Computed properties of MgAu2SnS4 (I-42m)

This crystal was derived from MgCu2SnS4 (I-42m; itself a constructed crystal) by replacing Cu by Au.

Method
VASP relaxed the cell in r2SCAN, with PBE PAW potentials (Mg, S, Sn_d, Au), a 520 eV cutoff, Gaussian smearing of 0.02 eV. That geometry also served for the hybrid HSE06 (VASP). A copy was also relaxed with PBEsol (VASP).

Computing times, on virtual CPUs of a shared Intel Xeon server
Method | k-points | One run
r2SCAN (VASP) | 6×6×6 | not given
r2SCAN (GPAW) | 6×6×6 | 3.6 min on 6 CPUs
PBEsol (VASP) | 6×6×6 | not given
mBJ (VASP) | 6×6×6 | not given
MS1 (VASP) | 6×6×6 | not given
PBEsol0 (VASP) | 3×3×3 | not given
HSE06 (VASP) | 3×3×3 | not given
One run is the wall time to compute the 8-atom cell from scratch, at fixed geometry with those k-points, plus any analysis of its bands, orbitals and charges, which differs between methods. Semilocal runs correct the energies, forces and stresses of PBEsol0 (VASP) and HSE06 (VASP) for a coarse k-mesh, and a single run's time leaves them out.

A machine-learned potential finds that this structure, once disturbed, distorts and gains at least 67 meV per atom. The formation energy's elemental references include the S8 molecule. The HSE06 k-mesh is coarse, which can put its gap about 0.1 eV off.

Structure
data_MgAu2SnS4
_symmetry_space_group_name_H-M 'I-42m'
_symmetry_Int_Tables_number 121
_cell_length_a 5.712
_cell_length_b 5.712
_cell_length_c 11.478
_cell_angle_alpha 90
_cell_angle_beta 90
_cell_angle_gamma 90
loop_
_atom_site_label
_atom_site_fract_x
_atom_site_fract_y
_atom_site_fract_z
Mg1 0 0 0
S1 0.2528 0.2528 0.1215
Au1 0 0.5 0.25
Sn1 0 0 0.5

Mg has 4 S at 2.47 Å; Sn has 4 S at 2.44 Å; Au has 4 S at 2.50 Å.

Properties
Property | r2SCAN | HSE06 | PBEsol
Band gap (eV) | 0.00 | 0.60 | 0.00
Formation energy (eV/atom) | −0.482 | n/a | −0.399
Volume per atom (Å³) | 23.41 | n/a | 22.99
Harmonic-mean electron mass (m_e) | n/a | 0.111 | n/a
Harmonic-mean hole mass (m_e) | n/a | 0.27 | n/a

It has no band gap in r2SCAN. The hybrid PBEsol0 in the program VASP disagrees on the band gap, giving 1.13 eV.

Stability
At 0 K, the machine-learned potential PET-OMAD-S finds it unstable, with imaginary vibration at the zone centre (down to 33i cm⁻¹).